Relaxed structures from a DFT study of these cases:
- the C-C pair (interstitial C) in Ru (P63/mmc); 96-site supercell
- interstitial C in Ru (P63/mmc); 96-site supercell

They can include metastable forms, forms that only their symmetry keeps from distorting, and reference structures, such as a clean host or a free molecule. Many lattices were held, and may come from another functional. Learned potentials proposed many of the starting structures, and made any amorphous part.

A supercell with interstitial C and interstitial C (2 C and 96 Ru atoms), relaxed in r2SCAN:
98
Lattice="10.8325 0 0 -5.4162 9.3812 0 0 0 12.8055" pbc="T T T"
Ru 5.316 1.506 1.067
Ru 8.225 1.506 1.067
Ru -0.011 1.558 1.067
Ru 2.72 1.558 1.067
Ru -1.3 3.94 1.067
Ru 1.354 3.904 1.067
Ru 4.008 3.94 1.067
Ru 6.77 4.025 1.067
Ru -2.719 6.247 1.067
Ru 5.427 6.247 1.067
Ru -0.005 6.257 1.067
Ru 2.713 6.257 1.067
Ru 1.354 8.537 1.067
Ru -4.062 8.599 1.067
Ru -1.353 8.612 1.067
Ru 4.061 8.612 1.067
C 6.77 2.345 2.291
Ru 1.354 0.787 3.201
Ru 4.023 0.759 3.234
Ru 9.518 0.759 3.234
Ru 0.002 3.133 3.208
Ru 2.706 3.133 3.208
Ru -1.348 5.471 3.208
Ru 1.354 5.472 3.198
Ru 4.056 5.471 3.208
Ru 6.77 5.518 3.234
Ru -2.704 7.815 3.201
Ru 0.004 7.813 3.208
Ru 2.704 7.813 3.208
Ru 5.412 7.815 3.201
Ru 6.77 0.644 3.259
Ru 5.297 3.196 3.259
Ru 8.244 3.196 3.259
Ru 0.006 1.561 5.343
Ru 2.702 1.561 5.343
Ru 1.354 3.909 5.339
Ru -2.707 6.261 5.343
Ru 0 6.254 5.339
Ru 2.708 6.254 5.339
Ru 5.416 6.261 5.343
Ru -4.062 8.599 5.329
Ru -1.36 8.595 5.343
Ru 4.068 8.595 5.343
Ru 5.41 1.56 5.358
Ru 8.131 1.56 5.358
Ru -1.334 3.92 5.375
Ru 4.043 3.92 5.375
Ru 6.77 3.916 5.358
Ru 1.354 8.577 5.375
Ru 1.354 0.778 7.47
Ru 4.054 0.777 7.47
Ru 6.77 0.778 7.47
Ru 9.486 0.777 7.47
Ru 0.01 3.125 7.47
Ru 2.698 3.125 7.47
Ru 5.413 3.129 7.47
Ru 8.127 3.129 7.47
Ru -1.351 5.482 7.47
Ru 1.354 5.472 7.47
Ru 4.059 5.482 7.47
Ru 6.77 5.482 7.47
Ru -2.711 7.819 7.47
Ru -0.007 7.81 7.47
Ru 2.715 7.81 7.47
Ru 5.419 7.819 7.47
Ru 0.006 1.561 9.597
Ru 2.702 1.561 9.597
Ru 5.41 1.56 9.582
Ru 8.131 1.56 9.582
Ru -1.334 3.92 9.565
Ru 1.354 3.909 9.601
Ru 4.043 3.92 9.565
Ru 6.77 3.916 9.582
Ru -2.707 6.261 9.597
Ru 0 6.254 9.601
Ru 2.708 6.254 9.601
Ru 5.416 6.261 9.597
Ru -4.062 8.599 9.611
Ru -1.36 8.595 9.597
Ru 1.354 8.577 9.565
Ru 4.068 8.595 9.597
Ru 6.77 0.644 11.681
Ru 1.354 0.787 11.739
Ru 4.023 0.759 11.705
Ru 9.518 0.759 11.705
Ru 0.002 3.133 11.732
Ru 2.706 3.133 11.732
Ru 5.297 3.196 11.681
Ru 8.244 3.196 11.681
Ru -1.348 5.471 11.732
Ru 1.354 5.472 11.741
Ru 4.056 5.471 11.732
Ru 6.77 5.518 11.705
Ru -2.704 7.815 11.739
Ru 0.004 7.813 11.732
Ru 2.704 7.813 11.732
Ru 5.412 7.815 11.739
C 6.77 2.345 12.649

A supercell with interstitial C and interstitial C (2 C and 96 Ru atoms), relaxed in r2SCAN:
98
Lattice="10.8325 0 0 -5.4162 9.3812 0 0 0 12.8055" pbc="T T T"
Ru 8.225 1.531 1.017
Ru 2.679 1.578 1.043
Ru 5.302 1.63 0.962
Ru 4.035 3.927 1.043
Ru 6.753 3.997 1.013
Ru 1.433 8.528 1.017
Ru -1.439 8.57 1.013
Ru -0.008 1.556 1.067
Ru -1.332 3.927 1.05
Ru 1.353 3.909 1.066
Ru -0.005 6.226 1.05
Ru -2.716 6.259 1.067
Ru 2.71 6.264 1.067
Ru 5.42 6.251 1.064
Ru -4.057 8.597 1.064
Ru 4.053 8.605 1.067
C 6.78 2.362 2.134
C -0.009 9.365 2.134
Ru 1.362 0.789 3.201
Ru 9.508 0.767 3.225
Ru -0.005 3.129 3.205
Ru 2.717 3.122 3.201
Ru -1.346 5.468 3.202
Ru 1.35 5.476 3.205
Ru 4.06 5.462 3.201
Ru 6.775 5.501 3.218
Ru -2.73 7.799 3.218
Ru 2.736 7.8 3.225
Ru 5.417 7.817 3.203
Ru 6.885 0.716 3.306
Ru 3.961 0.814 3.251
Ru 5.337 3.198 3.251
Ru 8.21 3.156 3.255
Ru 0.017 7.729 3.255
Ru 0.008 1.56 5.346
Ru 1.357 3.907 5.338
Ru 2.715 6.249 5.346
Ru -2.707 6.253 5.344
Ru 5.417 6.256 5.335
Ru -4.064 8.597 5.335
Ru 4.074 8.592 5.348
Ru 2.696 1.571 5.37
Ru 5.414 1.565 5.375
Ru 8.152 1.567 5.4
Ru -1.34 3.918 5.377
Ru 4.049 3.916 5.37
Ru 6.774 3.918 5.355
Ru -0.001 6.238 5.377
Ru -1.36 8.591 5.355
Ru 1.365 8.574 5.4
Ru 1.351 0.779 7.472
Ru 4.057 0.78 7.474
Ru 6.773 0.78 7.477
Ru 9.491 0.776 7.481
Ru 0.005 3.126 7.473
Ru 2.703 3.13 7.475
Ru 5.415 3.132 7.474
Ru 8.128 3.132 7.481
Ru -1.354 5.472 7.48
Ru 1.358 5.468 7.473
Ru 4.063 5.476 7.472
Ru 6.77 5.477 7.469
Ru -2.712 7.816 7.469
Ru -0.003 7.812 7.481
Ru 2.719 7.809 7.481
Ru 5.419 7.816 7.47
Ru 0.003 1.566 9.602
Ru 2.695 1.569 9.593
Ru 5.413 1.565 9.597
Ru 8.129 1.565 9.6
Ru -1.35 3.911 9.605
Ru 1.351 3.91 9.604
Ru 4.051 3.917 9.593
Ru 6.773 3.915 9.593
Ru -2.708 6.254 9.594
Ru 0 6.25 9.605
Ru 2.707 6.25 9.602
Ru 5.413 6.258 9.601
Ru -4.068 8.6 9.601
Ru -1.358 8.594 9.593
Ru 1.355 8.594 9.6
Ru 4.067 8.596 9.599
Ru 1.346 0.786 11.728
Ru 4.034 0.778 11.674
Ru 6.773 0.78 11.699
Ru 9.491 0.774 11.704
Ru 0.002 3.129 11.739
Ru 2.696 3.134 11.726
Ru 8.131 3.135 11.719
Ru 5.405 3.153 11.674
Ru -1.355 5.473 11.73
Ru 1.353 5.47 11.739
Ru 4.055 5.477 11.728
Ru 6.771 5.489 11.697
Ru -2.722 7.809 11.697
Ru -0.004 7.808 11.719
Ru 2.721 7.811 11.704
Ru 5.413 7.82 11.736

A supercell with interstitial C and interstitial C (2 C and 96 Ru atoms), relaxed in r2SCAN:
98
Lattice="10.8325 0 0 -5.4162 9.3812 0 0 0 12.8055" pbc="T T T"
Ru 5.325 1.508 1.007
Ru 8.228 1.526 0.994
Ru 2.703 1.567 1.037
Ru -1.328 3.927 1.047
Ru 4.03 3.93 1.04
Ru 6.778 4.025 1.016
Ru -0.005 6.243 1.035
Ru -1.361 8.607 1.049
Ru 1.365 8.561 1.026
Ru -0.004 1.559 1.063
Ru 1.356 3.908 1.065
Ru -2.718 6.249 1.061
Ru 2.715 6.253 1.058
Ru 5.422 6.253 1.071
Ru -4.067 8.6 1.059
Ru 4.068 8.61 1.062
C 6.76 2.36 2.095
Ru 6.872 0.723 3.201
Ru 1.357 0.791 3.202
Ru 3.946 0.811 3.19
Ru 9.507 0.768 3.224
Ru -0.008 3.13 3.199
Ru 2.716 3.123 3.201
Ru 5.333 3.213 3.212
Ru 8.205 3.155 3.245
Ru -1.349 5.47 3.201
Ru 1.347 5.478 3.204
Ru 4.055 5.465 3.201
Ru 6.773 5.503 3.223
Ru 0.016 7.734 3.158
Ru -2.733 7.8 3.18
Ru 2.734 7.8 3.179
Ru 5.415 7.819 3.201
C 5.398 0.002 4.308
Ru 0.005 1.558 5.344
Ru 1.356 3.908 5.338
Ru -2.708 6.265 5.342
Ru 2.71 6.26 5.339
Ru 5.414 6.258 5.344
Ru -4.058 8.595 5.331
Ru 4.056 8.59 5.341
Ru 2.674 1.58 5.363
Ru 8.163 1.574 5.376
Ru 5.419 1.671 5.395
Ru -1.347 3.919 5.368
Ru 4.056 3.912 5.366
Ru 6.76 3.911 5.354
Ru -0.003 6.222 5.355
Ru -1.451 8.535 5.387
Ru 1.438 8.529 5.409
Ru 1.349 0.781 7.476
Ru 4.051 0.783 7.492
Ru 6.777 0.783 7.492
Ru 9.487 0.779 7.479
Ru 0.003 3.126 7.468
Ru 2.7 3.13 7.478
Ru 5.414 3.144 7.505
Ru 8.127 3.131 7.477
Ru -1.355 5.471 7.48
Ru 1.354 5.467 7.474
Ru 4.058 5.474 7.476
Ru 6.771 5.474 7.474
Ru -2.725 7.81 7.502
Ru -0.003 7.805 7.495
Ru 2.724 7.805 7.507
Ru 5.416 7.82 7.472
Ru 0.004 1.566 9.6
Ru 2.7 1.566 9.601
Ru 5.415 1.565 9.604
Ru 8.131 1.565 9.603
Ru -1.35 3.91 9.603
Ru 1.352 3.91 9.604
Ru 4.056 3.915 9.607
Ru 6.772 3.915 9.606
Ru 0.001 6.249 9.606
Ru 2.708 6.249 9.608
Ru -2.708 6.254 9.604
Ru 5.414 6.258 9.599
Ru -4.067 8.6 9.609
Ru -1.358 8.595 9.602
Ru 1.355 8.593 9.605
Ru 4.068 8.596 9.604
Ru 1.35 0.785 11.732
Ru 4.047 0.775 11.704
Ru 6.773 0.775 11.716
Ru 9.497 0.775 11.701
Ru 0.004 3.13 11.735
Ru 2.701 3.133 11.73
Ru 5.409 3.136 11.717
Ru 8.134 3.136 11.714
Ru -1.353 5.474 11.729
Ru 1.356 5.47 11.74
Ru 4.06 5.478 11.732
Ru 6.769 5.491 11.706
Ru -2.709 7.817 11.734
Ru -0.002 7.813 11.732
Ru 2.715 7.812 11.729
Ru 5.414 7.817 11.737

A supercell with interstitial C and interstitial C (2 C and 96 Ru atoms), relaxed in r2SCAN:
98
Lattice="10.8325 0 0 -5.4162 9.3812 0 0 0 12.8055" pbc="T T T"
Ru 5.322 1.509 1.044
Ru 8.218 1.509 1.044
Ru 6.77 4.018 1.044
Ru 0 1.558 1.072
Ru 2.709 1.558 1.072
Ru -1.31 3.934 1.075
Ru 1.354 3.903 1.071
Ru 4.018 3.934 1.075
Ru -2.713 6.256 1.072
Ru -0.005 6.257 1.071
Ru 2.713 6.257 1.071
Ru 5.421 6.256 1.072
Ru 1.354 8.549 1.075
Ru -4.062 8.599 1.058
Ru -1.358 8.602 1.072
Ru 4.066 8.602 1.072
C 6.77 2.345 2.14
Ru 6.77 0.675 3.241
Ru 1.354 0.783 3.2
Ru 4.028 0.762 3.222
Ru 9.512 0.762 3.222
Ru -0.003 3.131 3.207
Ru 2.711 3.131 3.207
Ru 5.324 3.18 3.241
Ru 8.217 3.18 3.241
Ru -1.352 5.468 3.207
Ru 1.354 5.472 3.205
Ru 4.06 5.468 3.207
Ru 6.77 5.512 3.222
Ru -2.707 7.817 3.2
Ru 0.005 7.818 3.207
Ru 2.703 7.818 3.207
Ru 5.415 7.817 3.2
Ru 0.009 1.562 5.337
Ru 2.7 1.562 5.337
Ru 1.354 3.908 5.339
Ru -2.705 6.262 5.337
Ru -0.001 6.255 5.339
Ru 2.709 6.255 5.339
Ru 5.413 6.262 5.337
Ru -4.062 8.599 5.332
Ru -1.36 8.593 5.337
Ru 4.068 8.593 5.337
Ru 5.409 1.56 5.351
Ru 8.131 1.56 5.351
Ru -1.338 3.918 5.365
Ru 4.046 3.918 5.365
Ru 6.77 3.917 5.351
Ru 1.354 8.581 5.365
Ru 4.046 0.773 7.441
Ru 9.494 0.773 7.441
Ru 6.77 5.491 7.441
Ru 1.354 0.783 7.467
Ru 6.77 0.774 7.455
Ru 0.009 3.129 7.468
Ru 2.7 3.129 7.468
Ru 5.409 3.131 7.455
Ru 8.131 3.131 7.455
Ru -1.348 5.479 7.468
Ru 1.354 5.472 7.474
Ru 4.056 5.479 7.468
Ru -2.707 7.817 7.467
Ru -0.003 7.809 7.468
Ru 2.711 7.809 7.468
Ru 5.415 7.817 7.467
Ru 5.324 1.51 9.564
Ru 8.217 1.51 9.564
Ru -0.003 1.559 9.599
Ru 2.711 1.559 9.599
Ru -1.32 3.928 9.583
Ru 1.354 3.908 9.605
Ru 4.028 3.928 9.583
Ru 6.77 4.015 9.564
Ru -2.713 6.254 9.599
Ru -0.001 6.255 9.605
Ru 2.709 6.255 9.605
Ru 5.421 6.254 9.599
Ru -4.062 8.599 9.6
Ru -1.356 8.604 9.599
Ru 1.354 8.56 9.583
Ru 4.064 8.604 9.599
C 6.77 2.345 10.665
Ru 1.354 0.788 11.735
Ru 4.018 0.756 11.73
Ru 9.522 0.756 11.73
Ru 0 3.132 11.734
Ru 2.709 3.132 11.734
Ru -1.35 5.469 11.734
Ru 1.354 5.472 11.748
Ru 4.058 5.469 11.734
Ru 6.77 5.523 11.73
Ru -2.703 7.815 11.735
Ru 0.005 7.815 11.734
Ru 2.703 7.815 11.734
Ru 5.411 7.815 11.735
Ru 6.77 0.673 11.762
Ru 5.322 3.181 11.762
Ru 8.218 3.181 11.762
